Relaxed point defects in Cu2HgSiSSe3 (Pmn21)

Each is one defect in a periodic cell, named by the atoms that it adds and removes. Nearby atoms may have rearranged, and its site needn't be the most stable one. Unless it was free, the lattice is the bulk crystal's, which may come from another functional.

Hg in place of one Se atom (Cu16Hg9S8Se23Si8, charge -3, atomic moments summing to 0.6 μB), relaxed in r2SCAN:
64
Lattice="7.9316 6.7568 -6.4703 7.9316 -6.7568 -6.4703 -7.9316 6.7568 -6.4703" pbc="T T T"
Cu 5.928 5.612 -16.127
Se 7.93 4.176 -15.651
Se 5.966 7.921 -15.438
S 4.004 4.821 -15.187
Cu 9.779 1.154 -12.999
Cu 13.995 1.203 -13.017
Se 11.874 2.517 -12.967
Hg 7.993 4.405 -12.974
Si 4.028 4.562 -13.048
Cu 6.079 8.024 -13.037
Cu 6.115 1.21 -12.904
Cu 1.983 8.001 -12.946
Hg 0.064 11.111 -12.928
Cu 1.968 1.288 -12.828
Se 4.083 2.408 -12.409
Se 4.032 9.157 -12.361
Se 2.243 5.684 -12.118
Se 5.806 5.728 -12.148
S -0.028 1.978 -11.977
S 0.042 8.672 -11.951
S 8 2.011 -11.913
Hg 11.873 2.523 -10.257
Si 0.041 2.045 -9.798
Si -0.049 8.69 -9.789
Cu 2.233 -1.87 -9.654
Cu 10.004 -1.195 -9.656
Si 7.985 2.135 -9.74
Hg 2.832 2.424 -9.716
Cu 2.098 5.26 -9.72
Cu 5.969 5.503 -9.749
Cu 5.926 -1.081 -9.612
Cu -2.102 5.479 -9.606
Hg 3.802 9.466 -9.493
Se 7.918 -2.362 -9.178
Se -0.045 4.308 -9.17
Se 7.981 4.365 -9.11
Se 6.098 1.261 -8.966
Se 9.823 1.099 -8.884
Se 1.61 7.523 -8.889
Se -1.913 7.782 -8.861
Se 6.172 7.776 -8.948
S 4.069 4.956 -8.655
S -3.966 4.768 -8.576
S 3.952 -1.069 -8.486
Hg 1.161 0.269 -8.234
Si 4.007 -1.922 -6.567
Cu 6.148 1.178 -6.576
Si 4.013 4.686 -6.582
Hg 7.985 -2.397 -6.522
Hg 0.009 4.389 -6.535
Si -3.926 4.583 -6.473
Se 4.062 2.431 -6.02
Cu 2.051 1.185 -5.923
Se -2.122 5.706 -5.569
Se 2.201 5.701 -5.601
Se 5.814 5.729 -5.606
Se 5.835 -1.03 -5.542
Se -5.726 5.708 -5.504
Se 2.232 -1.134 -5.351
S 0.022 2.002 -5.419
Si -0.011 2.147 -3.264
Hg 3.954 2.434 -3.343
Cu 2.076 -1.18 -2.959
Se 1.829 1.143 -2.329

Hg in place of one Cu atom (Cu15Hg9S8Se24Si8, charge +1), loosely relaxed in r2SCAN:
64
Lattice="7.9316 6.7568 -6.4703 7.9316 -6.7568 -6.4703 -7.9316 6.7568 -6.4703" pbc="T T T"
Cu 5.856 5.54 -16.137
Se 7.905 4.351 -15.623
Se 6.101 7.833 -15.315
S 3.953 4.838 -15.124
Hg 1.965 1.17 -12.988
Hg 7.92 4.304 -12.979
Si 3.998 4.676 -12.98
Cu 6.109 1.159 -12.932
Cu 9.845 1.224 -12.898
Cu 13.922 1.209 -12.916
Cu 1.914 7.975 -12.893
Cu 6.04 7.996 -12.92
Se 11.891 2.398 -12.393
Se 3.982 9.12 -12.389
Se 4.163 2.481 -12.307
Se 2.168 5.694 -12.067
Se 5.806 5.736 -12.076
S 7.952 1.946 -11.899
S -0.145 2.084 -11.859
S 0.005 8.659 -11.888
Si 7.934 2.127 -9.756
Hg 11.878 2.446 -9.756
Hg -3.764 9.304 -9.79
Cu 5.871 -1.23 -9.664
Cu 9.994 -1.197 -9.663
Si -0.027 2.168 -9.71
Cu -2.065 5.521 -9.665
Cu 2.06 5.549 -9.662
Cu 5.857 5.559 -9.67
Si 0.023 8.887 -9.745
Hg 3.979 9.194 -9.742
Cu 2.046 -1.247 -9.606
Hg 3.962 2.428 -9.625
Se 7.943 -2.391 -9.173
Se 7.91 4.354 -9.169
Se 0 4.384 -9.133
Se 1.795 1.061 -8.856
Se 6.129 1.051 -8.843
Se 9.744 1.074 -8.831
Se -1.79 7.803 -8.846
Se 1.832 7.829 -8.833
Se 6.148 7.832 -8.847
S 3.972 -1.95 -8.667
S -3.969 4.818 -8.659
S 3.961 4.828 -8.671
Hg 7.756 4.204 -6.559
Hg 7.902 -2.286 -6.539
Si 3.958 -2.145 -6.526
Hg 0.004 4.366 -6.496
Si -3.955 4.572 -6.523
Si 3.95 4.641 -6.525
Cu 1.906 1.217 -6.43
Cu 6.023 1.233 -6.436
Se 3.964 2.417 -5.942
Se 2.142 -1.08 -5.634
Se 5.74 -1.043 -5.593
Se -5.836 5.468 -5.552
Se -2.183 5.686 -5.597
Se 2.154 5.708 -5.598
Se 5.763 5.706 -5.602
S -0.005 1.986 -5.473
Si -0.013 2.16 -3.331
Cu 2.06 -1.326 -3.237
Se 1.883 1.061 -2.647

Si in place of one S atom (Cu16Hg8S7Se24Si9, charge -2), loosely relaxed in r2SCAN:
64
Lattice="7.9316 6.7568 -6.4703 7.9316 -6.7568 -6.4703 -7.9316 6.7568 -6.4703" pbc="T T T"
Cu 5.85 5.602 -16.166
Hg 4.099 9.157 -16.223
Se 7.936 4.375 -15.661
Se 6.144 7.815 -15.201
S 3.973 4.82 -15.129
Cu 13.846 1.309 -12.955
Hg 7.933 4.34 -13.008
Si 3.971 4.66 -12.974
Cu 6.08 1.198 -12.941
Cu 9.789 1.208 -12.936
Cu 2.022 1.315 -12.946
Cu 1.886 7.98 -12.922
Hg 0.003 11.214 -12.92
Hg 0.005 3.897 -12.832
Cu 6.037 7.973 -12.817
Se 4.063 2.428 -12.399
Se 11.809 2.43 -12.4
Se 3.969 9.137 -12.395
Se 2.176 5.722 -12.11
Se 5.807 5.679 -12.061
Si 0 1.62 -12.033
S 7.931 1.966 -11.892
S 0.002 8.758 -11.921
Si 0.002 2.102 -9.825
Hg 3.835 2.404 -9.754
Si 0.002 8.904 -9.774
Hg 3.954 9.217 -9.75
Cu 2.091 -1.155 -9.7
Cu 5.873 -1.218 -9.656
Cu 9.992 -1.215 -9.658
Si 7.933 2.145 -9.744
Cu -2.049 5.501 -9.709
Cu 2.06 5.502 -9.711
Cu 5.875 5.532 -9.65
Se 7.934 -2.361 -9.127
Se 0.005 4.338 -9.145
Se 7.935 4.364 -9.137
Se 6.103 1.091 -8.868
Se 9.762 1.091 -8.863
Se -1.802 7.816 -8.875
Se 1.804 7.813 -8.87
Se 6.104 7.844 -8.899
S 3.961 -1.94 -8.658
Se 1.794 1.057 -8.731
S -3.955 4.803 -8.672
S 3.961 4.804 -8.669
Si 3.965 -2.095 -6.503
Cu 6.056 1.214 -6.457
Hg 0.003 4.354 -6.535
Si -3.933 4.595 -6.523
Si 3.94 4.596 -6.52
Cu 1.902 1.221 -6.347
Se 3.974 2.379 -5.929
Se -5.705 5.74 -5.651
Se 2.128 -1.078 -5.595
Se 5.763 -1.039 -5.636
Se -2.153 5.694 -5.599
Se 2.158 5.696 -5.602
Se 5.713 5.74 -5.648
S 0.003 1.992 -5.408
Si 0.002 2.207 -3.271
Hg 3.976 2.462 -3.283
Cu 2.064 -1.22 -3.183
Se 1.832 1.086 -2.423

Si in place of one S atom (Cu16Hg8S7Se24Si9, charge -1, atomic moments summing to 0.6 μB), loosely relaxed in r2SCAN:
64
Lattice="7.9316 6.7568 -6.4703 7.9316 -6.7568 -6.4703 -7.9316 6.7568 -6.4703" pbc="T T T"
Hg 4.039 9.167 -16.187
Cu 5.853 5.576 -16.145
Se 7.936 4.377 -15.653
Se 6.131 7.816 -15.243
S 3.963 4.822 -15.127
Cu 2.007 1.211 -13.019
Cu 13.861 1.206 -13.022
Hg 7.936 4.346 -13.004
Si 3.953 4.663 -12.975
Cu 6.027 1.235 -12.903
Cu 9.842 1.233 -12.898
Cu 1.901 7.987 -12.904
Cu 6.035 7.978 -12.859
Hg 0.015 3.938 -12.825
Se 3.978 2.429 -12.377
Se 11.893 2.425 -12.378
Se 3.978 9.159 -12.395
Se 2.157 5.723 -12.106
Se 5.798 5.683 -12.077
Si -0.001 1.658 -12.019
S 7.933 1.96 -11.904
S 0.002 8.737 -11.907
Si 0.003 2.13 -9.774
Si 7.934 2.15 -9.753
Si 0.003 8.907 -9.759
Cu 2.087 -1.178 -9.68
Cu 5.875 -1.217 -9.655
Cu 9.989 -1.214 -9.656
Hg 3.897 2.41 -9.716
Cu -2.051 5.52 -9.707
Cu 2.056 5.521 -9.705
Cu 5.869 5.523 -9.667
Hg 3.924 9.227 -9.747
Se 7.933 -2.362 -9.127
Se 0.003 4.362 -9.127
Se 7.934 4.37 -9.147
Se 6.12 1.085 -8.855
Se 9.749 1.086 -8.851
Se 6.108 7.84 -8.94
Se 1.806 1.058 -8.772
Se -1.799 7.821 -8.847
Se 1.804 7.82 -8.842
S 3.97 -1.937 -8.656
S -3.954 4.815 -8.673
S 3.957 4.814 -8.672
Si 3.987 -2.096 -6.504
Hg 0.001 4.365 -6.514
Hg 7.932 4.387 -6.479
Si -3.93 4.612 -6.528
Si 3.936 4.609 -6.527
Cu 1.905 1.223 -6.389
Cu 6.038 1.223 -6.437
Se 3.963 2.399 -5.923
Se 2.143 -1.074 -5.609
Se 5.786 -1.039 -5.638
Se -5.736 5.7 -5.63
Se -2.156 5.71 -5.594
Se 2.161 5.705 -5.596
Se 5.74 5.699 -5.626
S 0.003 1.99 -5.439
Si 0.002 2.216 -3.302
Hg 4.01 2.471 -3.276
Cu 2.068 -1.234 -3.2
Se 1.827 1.081 -2.468

Si in place of one Se atom (Cu16Hg8S8Se23Si9, charge -2), relaxed in r2SCAN:
64
Lattice="7.9316 6.7568 -6.4703 7.9316 -6.7568 -6.4703 -7.9316 6.7568 -6.4703" pbc="T T T"
Hg 4.119 9.219 -16.178
Cu 5.876 5.526 -16.135
Se 7.93 4.33 -15.629
Se 6.163 7.784 -15.316
S 3.968 4.812 -15.137
Hg 7.93 4.325 -12.976
Si 3.976 4.632 -12.999
Cu 1.923 1.223 -12.9
Cu 6.031 1.179 -12.905
Cu 9.832 1.179 -12.901
Cu 13.94 1.222 -12.902
Hg -0.001 4.253 -12.918
Cu 1.905 7.99 -12.917
Cu 6.039 7.999 -12.913
Se 3.984 2.411 -12.378
Se 11.878 2.411 -12.379
Se 3.968 9.175 -12.406
Se 2.183 5.706 -12.105
Se 5.787 5.701 -12.079
S -0.002 1.888 -11.923
S 7.93 1.954 -11.911
S -0.001 8.699 -11.896
Si 7.93 2.136 -9.759
Si 0 2.296 -9.752
Hg 3.913 9.202 -9.753
Cu 2.053 -1.228 -9.663
Cu 5.867 -1.21 -9.656
Cu 9.997 -1.205 -9.66
Hg 3.811 2.462 -9.708
Cu -2.037 5.416 -9.652
Cu 2.033 5.42 -9.654
Cu 5.884 5.557 -9.662
Si 0 8.857 -9.742
Si -0.001 4.522 -9.332
Se 7.931 4.358 -9.163
Se 7.932 -2.384 -9.119
Se 6.101 1.099 -8.865
Se 9.76 1.1 -8.864
Se -1.826 7.801 -8.853
Se 1.826 7.8 -8.85
Se 1.768 1.027 -8.842
Se 6.103 7.842 -8.839
S 3.96 -1.944 -8.666
S -4.004 4.845 -8.649
S 3.996 4.845 -8.649
Hg -0.013 4.089 -6.934
Si 3.954 -2.125 -6.528
Hg 7.929 4.338 -6.502
Si -3.95 4.657 -6.499
Si 3.944 4.656 -6.498
Cu 1.896 1.242 -6.439
Cu 6.028 1.226 -6.448
Se 3.965 2.416 -5.935
Se 2.141 -1.058 -5.613
Se 5.746 -1.052 -5.63
Se -5.792 5.685 -5.599
Se -2.158 5.678 -5.586
Se 2.15 5.675 -5.59
Se 5.786 5.687 -5.6
S 0 1.899 -5.364
Si -0.001 2.147 -3.262
Hg 4.019 2.445 -3.284
Cu 2.044 -1.193 -3.196
Se 1.828 1.087 -2.367

Si in place of one Cu atom (Cu15Hg8S8Se24Si9, charge +3), loosely relaxed in r2SCAN:
64
Lattice="7.9316 6.7568 -6.4703 7.9316 -6.7568 -6.4703 -7.9316 6.7568 -6.4703" pbc="T T T"
Cu 5.831 5.492 -16.13
Se 7.934 4.372 -15.672
Se 6.141 7.802 -15.356
S 3.878 4.839 -15.16
Cu 14.054 1.238 -12.959
Hg 8.002 4.331 -13.033
Si 3.896 4.653 -13.032
Cu 6.02 1.145 -12.881
Si 1.943 1.151 -12.901
Cu 9.844 1.29 -12.897
Cu 6.038 7.921 -12.911
Cu 1.958 8.012 -12.939
Se 11.967 2.396 -12.4
Se 3.98 9.198 -12.397
Se 3.907 2.327 -12.332
Se 5.748 5.607 -12.117
Se 2.138 5.723 -12.074
S 0.124 1.95 -11.972
S 7.903 1.986 -11.929
S 0.062 8.647 -11.882
Si 7.949 2.162 -9.786
Hg 11.894 2.437 -9.765
Hg -3.525 9.377 -9.818
Cu 5.825 -1.251 -9.68
Cu 2.049 -1.168 -9.691
Cu 9.942 -1.166 -9.716
Si 0.059 2.109 -9.687
Cu -2.041 5.529 -9.682
Cu 2.058 5.548 -9.663
Cu 5.833 5.49 -9.711
Si 0.065 8.892 -9.735
Hg 3.959 9.234 -9.748
Hg 4.014 2.375 -9.49
Se 7.908 -2.39 -9.199
Se 0.01 4.338 -9.199
Se 7.921 4.379 -9.153
Se 6.176 1.026 -8.851
Se 9.753 1.092 -8.869
Se 6.078 7.773 -8.861
Se 1.834 1.04 -8.763
Se -1.735 7.786 -8.809
Se 1.863 7.825 -8.835
S 3.935 -1.933 -8.658
S -3.935 4.817 -8.685
S 3.942 4.797 -8.674
Hg 7.877 -2.124 -6.607
Hg 7.418 4.045 -6.619
Si -3.888 4.635 -6.564
Si 3.959 -2.135 -6.511
Hg 0.031 4.237 -6.533
Si 3.894 4.67 -6.515
Cu 6.047 1.295 -6.442
Cu 1.913 1.212 -6.327
Se 3.953 2.434 -5.907
Se -5.829 5.727 -5.663
Se 2.152 -1.078 -5.554
Se 5.739 -1.004 -5.596
Se -2.11 5.658 -5.61
Se 2.08 5.733 -5.645
Se 5.71 5.745 -5.585
S -0.009 1.886 -5.359
Si -0.084 2.145 -3.226
Cu 2.072 -1.238 -3.142
Se 1.859 1.103 -2.297

Si in place of one Cu atom (Cu15Hg8S8Se24Si9, charge +2, atomic moments summing to 0.7 μB), relaxed in r2SCAN:
64
Lattice="7.9316 6.7568 -6.4703 7.9316 -6.7568 -6.4703 -7.9316 6.7568 -6.4703" pbc="T T T"
Cu 5.837 5.487 -16.135
Se 7.926 4.365 -15.647
Se 6.118 7.8 -15.325
S 3.905 4.846 -15.135
Hg 7.943 4.332 -13.002
Si 3.975 4.679 -12.998
Si 1.929 1.153 -12.869
Cu 6.081 1.175 -12.914
Cu 9.848 1.231 -12.898
Cu 13.968 1.217 -12.945
Cu 1.956 7.977 -12.91
Cu 6.06 7.999 -12.917
Se 11.917 2.398 -12.399
Se 3.989 9.164 -12.388
Se 4.08 2.438 -12.345
Se 2.157 5.693 -12.067
Se 5.787 5.715 -12.091
S -0.047 1.987 -11.903
S 7.947 1.972 -11.915
S 0.054 8.643 -11.878
Si 7.947 2.148 -9.772
Hg 11.892 2.428 -9.759
Hg -3.624 9.353 -9.803
Cu 2.051 -1.193 -9.69
Cu 5.844 -1.245 -9.669
Cu 9.952 -1.18 -9.689
Si -0.005 2.14 -9.698
Cu -2.07 5.512 -9.685
Cu 2.058 5.54 -9.658
Cu 5.847 5.514 -9.688
Si 0.052 8.892 -9.733
Hg 3.98 9.219 -9.735
Hg 3.999 2.405 -9.605
Se 7.919 -2.39 -9.173
Se -0.004 4.364 -9.162
Se 7.927 4.371 -9.162
Se 6.153 1.042 -8.853
Se 6.121 7.796 -8.86
Se 1.814 1.059 -8.837
Se 9.748 1.083 -8.846
Se -1.752 7.782 -8.835
Se 1.852 7.82 -8.836
S 3.944 -1.937 -8.66
S -3.965 4.807 -8.677
S 3.952 4.803 -8.668
Hg 7.899 -2.245 -6.555
Hg 7.538 4.088 -6.599
Si 3.955 -2.134 -6.514
Hg -0.008 4.319 -6.511
Si -3.93 4.608 -6.547
Si 3.917 4.641 -6.518
Cu 1.91 1.207 -6.409
Cu 6.058 1.277 -6.447
Se 3.964 2.409 -5.922
Se -5.868 5.578 -5.652
Se 2.141 -1.069 -5.596
Se 5.753 -1.027 -5.606
Se -2.157 5.688 -5.603
Se 2.112 5.701 -5.62
Se 5.728 5.719 -5.591
S 0.018 1.947 -5.408
Si -0.033 2.152 -3.27
Cu 2.06 -1.223 -3.187
Se 1.869 1.099 -2.412

Si in place of one Hg atom (Cu16Hg7S8Se24Si9, charge +2), relaxed in r2SCAN:
64
Lattice="7.9316 6.7568 -6.4703 7.9316 -6.7568 -6.4703 -7.9316 6.7568 -6.4703" pbc="T T T"
Cu 5.872 5.531 -16.148
Se 7.934 4.381 -15.606
Se 6.131 7.848 -15.368
S 3.954 4.793 -15.171
Si 3.938 4.539 -13.05
Hg 7.931 4.342 -12.962
Cu 6.055 1.178 -12.919
Cu 9.816 1.185 -12.911
Cu 1.852 1.265 -12.941
Cu 14.01 1.263 -12.945
Si 0 4.288 -12.885
Cu 1.852 7.967 -12.921
Cu 6.042 7.999 -12.919
Se 3.966 2.354 -12.4
Se 11.901 2.357 -12.396
Se 3.937 9.142 -12.433
Se 1.919 5.552 -12.176
Se 5.654 5.716 -12.099
S -0.004 2.235 -12.031
S 7.932 1.973 -11.924
S -0.001 8.751 -11.897
Si 7.933 2.148 -9.773
Hg 3.939 9.186 -9.799
Cu 2.064 -1.225 -9.68
Si 0.003 2.224 -9.707
Hg 3.995 2.467 -9.738
Hg 11.871 2.466 -9.738
Cu -2.018 5.538 -9.712
Cu 2.018 5.543 -9.713
Cu 5.835 5.498 -9.698
Si 0.001 8.913 -9.747
Cu 5.923 -1.245 -9.619
Cu 9.948 -1.238 -9.626
Se 7.932 4.374 -9.199
Se 0.001 4.402 -9.078
Se 1.805 1.089 -8.893
Se 6.126 1.067 -8.864
Se 9.74 1.068 -8.862
Se -1.815 7.816 -8.872
Se 1.817 7.817 -8.866
Se 6.091 7.79 -8.868
Se 7.937 -2.433 -8.815
S 3.978 -1.964 -8.7
S -3.931 4.829 -8.674
S 3.929 4.829 -8.674
Si 3.998 -2.217 -6.579
Hg 7.933 4.348 -6.555
Cu 6.082 1.205 -6.453
Si -3.981 4.63 -6.523
Si 3.985 4.63 -6.523
Cu 1.894 1.244 -6.444
Hg 0 4.355 -6.419
Se 4 2.384 -5.963
Se 6.016 -1.204 -5.702
Se 2.279 -1.043 -5.632
Se -5.796 5.73 -5.621
Se -2.162 5.676 -5.561
Se 2.165 5.676 -5.566
Se 5.8 5.732 -5.618
S 0 1.964 -5.381
Hg 3.992 2.428 -3.329
Cu 2.097 -1.258 -3.23
Si 0.003 2.053 -3.227
Se 1.844 1.029 -2.392

Si in place of one Hg atom (Cu16Hg7S8Se24Si9, charge +1, atomic moments summing to 0.6 μB), loosely relaxed in r2SCAN:
64
Lattice="7.9316 6.7568 -6.4703 7.9316 -6.7568 -6.4703 -7.9316 6.7568 -6.4703" pbc="T T T"
Cu 5.878 5.532 -16.151
Se 7.933 4.357 -15.622
Se 6.136 7.849 -15.37
S 3.971 4.799 -15.163
Hg 7.932 4.357 -12.951
Si 4.005 4.58 -13.029
Cu 6.044 1.185 -12.909
Cu 9.823 1.19 -12.904
Cu 1.861 1.264 -12.943
Cu 14.005 1.264 -12.945
Cu 1.869 7.938 -12.918
Cu 6.049 8.014 -12.93
Si 0.001 4.348 -12.819
Se 3.976 2.372 -12.409
Se 11.89 2.375 -12.408
Se 3.94 9.144 -12.428
Se 2.119 5.604 -12.146
Se 5.751 5.719 -12.1
S 0 2.177 -12.015
S 7.931 1.949 -11.917
S 0 8.709 -11.905
Si 7.934 2.129 -9.773
Si 0.002 2.214 -9.752
Hg 3.998 2.451 -9.754
Hg 11.868 2.45 -9.754
Si 0.001 8.899 -9.755
Hg 3.938 9.188 -9.786
Cu 2.055 -1.223 -9.681
Cu -2.056 5.539 -9.715
Cu 2.058 5.543 -9.717
Cu 5.857 5.507 -9.686
Cu 5.926 -1.263 -9.616
Cu 9.941 -1.26 -9.619
Se 7.933 4.352 -9.175
Se 0.002 4.41 -9.141
Se 1.799 1.093 -8.897
Se 6.126 1.053 -8.865
Se 9.74 1.053 -8.861
Se -1.81 7.81 -8.861
Se 1.812 7.81 -8.857
Se 6.099 7.8 -8.872
Se 7.935 -2.454 -8.849
S 3.962 -1.958 -8.693
S -3.95 4.814 -8.67
S 3.95 4.815 -8.669
Si 3.929 -2.176 -6.56
Cu 6.065 1.178 -6.452
Cu 1.888 1.258 -6.457
Hg 7.933 4.319 -6.528
Hg 0.001 4.357 -6.481
Si -3.978 4.629 -6.519
Si 3.981 4.628 -6.519
Se 3.997 2.387 -5.957
Se 5.815 -1.153 -5.674
Se 2.183 -1.039 -5.632
Se -5.794 5.725 -5.623
Se -2.155 5.67 -5.568
Se 2.158 5.67 -5.57
Se 5.797 5.726 -5.623
S 0.001 1.984 -5.396
Hg 3.994 2.432 -3.314
Cu 2.077 -1.249 -3.218
Si 0.002 2.093 -3.241
Se 1.835 1.042 -2.4

One Cu vacancy (Cu39Hg20S20Se60Si20, charge -1), relaxed in r2SCAN:
159
Lattice="15.8633 0 0 7.9316 -6.7568 -12.9405 7.9316 13.5136 -6.4703" pbc="T T T"
Se 21.629 5.716 -18.553
Se 25.96 5.709 -18.556
Se 29.58 5.698 -18.561
Se 18.076 5.791 -18.586
Si 23.795 2.137 -16.228
Si 15.873 2.159 -16.241
Hg 19.832 2.42 -16.225
Hg 27.756 2.405 -16.217
Cu 17.965 5.565 -16.208
Cu 13.8 5.528 -16.149
Cu 21.724 5.535 -16.143
Cu 25.87 5.518 -16.144
Se 15.89 4.387 -15.649
Se 23.795 4.366 -15.632
Se 14.07 1.075 -15.325
Se 17.671 1.066 -15.327
Se 21.988 1.062 -15.315
Se 25.598 1.053 -15.314
Se 14.042 7.81 -15.295
Se 17.643 7.829 -15.305
Se 21.954 7.842 -15.337
Se 25.59 7.817 -15.324
S 11.923 -1.961 -15.148
S 19.831 -1.968 -15.14
S 19.825 4.798 -15.143
S 27.765 4.793 -15.141
Hg 23.858 -2.573 -12.964
Hg 15.846 -2.396 -12.971
Si 11.93 -2.15 -12.995
Si 19.841 -2.135 -12.99
Hg 23.791 4.349 -12.982
Hg 15.869 4.362 -13.005
Si 11.89 4.616 -12.994
Si 19.828 4.622 -12.997
Cu 13.926 -5.47 -12.892
Cu 17.756 -5.499 -12.917
Cu 21.932 -5.494 -12.884
Cu 9.821 1.202 -12.895
Cu 17.766 1.247 -12.917
Cu 21.89 1.188 -12.898
Cu 13.976 1.257 -12.919
Cu 13.95 7.959 -12.894
Cu 17.748 8.015 -12.917
Cu 21.898 7.995 -12.929
Cu 25.681 8.014 -12.921
Se 11.834 -4.358 -12.476
Se 19.833 -4.362 -12.4
Se 11.888 2.391 -12.401
Se 19.838 2.395 -12.401
Se 11.889 9.153 -12.384
Se 19.827 9.151 -12.395
Se 10.102 -1.078 -12.097
Se 18.031 -1.053 -12.088
Se 21.678 -1.101 -12.099
Se 13.714 -1.026 -12.08
Se 13.7 5.679 -12.069
Se 18.027 5.708 -12.082
Se 21.634 5.706 -12.084
Se 25.952 5.709 -12.089
S 7.982 -4.873 -11.867
S 15.856 -4.788 -11.909
S 15.873 1.983 -11.908
S 23.788 1.966 -11.905
S 15.849 8.716 -11.898
S 23.786 8.733 -11.909
Hg 11.826 -4.363 -9.87
Si 7.896 -4.616 -9.769
Si 15.847 -4.618 -9.761
Hg 19.834 -4.363 -9.756
Si 7.927 2.132 -9.756
Si 15.864 2.141 -9.759
Hg 19.832 2.41 -9.751
Si 15.86 8.893 -9.751
Si 23.793 8.908 -9.758
Cu 10.006 -1.255 -9.688
Cu 13.781 -1.248 -9.673
Cu 17.936 -1.246 -9.677
Cu 21.714 -1.246 -9.684
Hg 11.895 2.398 -9.749
Cu 10.005 5.517 -9.675
Cu 13.789 5.513 -9.659
Cu 17.943 5.517 -9.672
Cu 21.725 5.519 -9.671
Hg 11.895 9.185 -9.732
Hg 19.833 9.177 -9.749
Se 7.923 -2.39 -9.163
Se 15.861 -2.392 -9.163
Se 7.934 4.359 -9.16
Se 15.867 4.365 -9.157
Se 15.858 11.118 -9.154
Se 23.808 11.126 -9.155
Se 9.735 1.046 -8.854
Se 14.059 1.051 -8.853
Se 17.671 1.056 -8.858
Se 9.734 7.815 -8.856
Se 21.99 7.814 -8.854
Se 21.984 1.047 -8.847
Se 14.054 7.808 -8.844
Se 17.672 7.815 -8.849
S 11.893 -1.992 -8.676
S 19.824 -1.974 -8.667
S 11.892 4.782 -8.663
S 19.832 4.786 -8.66
S 11.882 11.542 -8.657
S 19.828 11.552 -8.667
Hg 7.929 -2.416 -6.525
Hg 15.875 -2.391 -6.511
Si 11.892 -2.142 -6.533
Si 19.819 -2.137 -6.518
Hg 15.873 4.346 -6.504
Hg 7.927 4.352 -6.504
Si 11.89 4.612 -6.513
Si 19.835 4.616 -6.508
Cu 21.91 8.01 -6.45
Hg 15.843 11.13 -6.498
Hg 8.041 11.194 -6.489
Si 11.879 11.371 -6.497
Si 19.835 11.382 -6.517
Cu 6.017 1.202 -6.433
Cu 9.813 1.24 -6.444
Cu 13.949 1.2 -6.439
Cu 17.761 1.264 -6.45
Cu 9.823 8.022 -6.448
Cu 13.962 7.956 -6.431
Cu 17.762 8.005 -6.438
Se 11.887 2.388 -5.921
Se 19.833 2.399 -5.896
Se 11.909 9.138 -5.927
Se 19.836 9.156 -5.925
Se 5.769 -1.073 -5.601
Se 10.089 -1.06 -5.616
Se 13.697 -1.072 -5.6
Se 18.026 -1.035 -5.608
Se 5.778 5.718 -5.614
Se 10.09 5.713 -5.616
Se 13.703 5.68 -5.595
Se 18.029 5.708 -5.608
S 15.847 1.965 -5.457
S 7.915 1.968 -5.44
S 15.859 8.725 -5.437
S 7.932 8.766 -5.448
Si 7.915 2.137 -3.287
Si 15.88 2.124 -3.302
Hg 11.91 2.391 -3.264
Cu 5.845 -1.233 -3.184
Cu 10 -1.242 -3.2
Cu 13.806 -1.233 -3.18
Cu 2.075 -1.145 -3.183
Hg 3.837 2.362 -3.222
Cu 5.882 5.537 -3.201
Cu 10.01 5.521 -3.203
Cu 13.809 5.52 -3.177
Cu 17.94 5.507 -3.193
Se 7.94 4.363 -2.687
Se 15.869 4.354 -2.677
Se 6.105 1.072 -2.379
Se 9.728 1.057 -2.383
Se 14.061 1.061 -2.368
Se 17.602 1.072 -2.28
